Relaxed structures: Fm-3m Au(100) on P4mm BaTiO3(100)

2 cells of Au(100) on 1 of BaTiO3(100), with [010] along [010]; the film is strained by −1.8% and −3.3% in the plane and +3.9% along its normal. The learned potential PET-MAD placed the film on the substrate, for up to three pairs of terminations. DFT then relaxed up to 6 Å on each side of the interface, with the rest of the substrate held and the rest of the film rigid, and the same atoms of each slab alone.

The interface (Au12Ba5O15Ti5), relaxed in r2SCAN+rVV10:
37
Lattice="3.9762 0 0 0 4.0379 0 0 0 44.8" pbc="T T F"
O 1.981 1.968 6.929
Ba 0.01 0.02 6.974
O 3.968 1.98 8.84
Ti 2.004 2.074 8.822
O 1.986 3.969 8.832
Ba 0.004 0.014 10.88
O 1.986 1.972 10.869
O 0 1.974 12.84
Ti 1.988 2.087 12.84
O 1.988 3.953 12.84
Ba 0 0.013 14.828
O 1.988 1.974 14.828
O 0 1.974 16.816
Ti 1.988 2.087 16.816
O 1.988 3.953 16.816
Ba 0 0.013 18.804
O 1.988 1.974 18.804
O 0.035 1.968 20.79
Ti 1.942 2.092 20.763
O 2.001 3.941 20.787
Ba 3.962 0.006 22.813
O 2.011 1.961 22.784
O 0.062 1.948 24.727
Ti 1.924 2.096 24.675
O 2.014 3.912 24.71
Au 1.888 0.111 27.227
Au 3.867 2.118 27.22
Au 1.91 2.088 29.319
Au 3.9 0.066 29.361
Au 1.921 0.049 31.505
Au 3.91 2.069 31.501
Au 3.912 0.044 33.647
Au 1.924 2.063 33.647
Au 1.92 0.037 35.798
Au 3.908 2.056 35.798
Au 3.909 0.038 37.941
Au 1.92 2.057 37.941

The strained slab of Fm-3m Au(100) alone (Au12), relaxed in r2SCAN+rVV10:
12
Lattice="3.9762 0 0 0 4.0379 0 0 0 24" pbc="T T F"
Au 1.927 0.039 6.673
Au 3.915 2.058 6.673
Au 3.915 0.039 8.783
Au 1.927 2.058 8.783
Au 1.927 0.04 10.934
Au 3.915 2.058 10.934
Au 3.916 0.042 13.067
Au 1.927 2.061 13.067
Au 1.924 0.035 15.218
Au 3.912 2.054 15.218
Au 3.913 0.035 17.361
Au 1.924 2.054 17.361

The interface (Au12Ba5O15Ti5), relaxed in r2SCAN+rVV10:
37
Lattice="3.9762 0 0 0 4.0379 0 0 0 44.8" pbc="T T F"
O 0.096 1.929 6.508
O 2.035 3.887 6.529
Ti 1.912 2.096 6.64
Ba 3.957 0.009 8.441
O 2.011 1.966 8.52
O 0.048 1.962 10.508
Ti 1.919 2.101 10.525
O 2.007 3.935 10.51
Ba 0 0.013 12.493
O 1.988 1.974 12.493
O 0 1.974 14.481
Ti 1.988 2.087 14.481
O 1.988 3.953 14.481
Ba 0 0.013 16.47
O 1.988 1.974 16.47
O 0 1.974 18.457
Ti 1.988 2.087 18.457
O 1.988 3.953 18.457
Ba 0.004 0.01 20.434
O 1.984 1.974 20.421
O 3.968 1.982 22.452
Ti 2.006 2.072 22.487
O 1.986 3.97 22.459
Ba 0.004 0.017 24.364
O 1.985 1.971 24.369
Au 1.986 0.067 27.518
Au 3.974 2.084 27.515
Au 3.973 0.066 29.64
Au 1.985 2.086 29.643
Au 1.984 0.066 31.787
Au 3.972 2.084 31.786
Au 3.972 0.064 33.914
Au 1.984 2.083 33.914
Au 1.98 0.057 36.065
Au 3.968 2.076 36.065
Au 3.969 0.058 38.209
Au 1.981 2.077 38.209
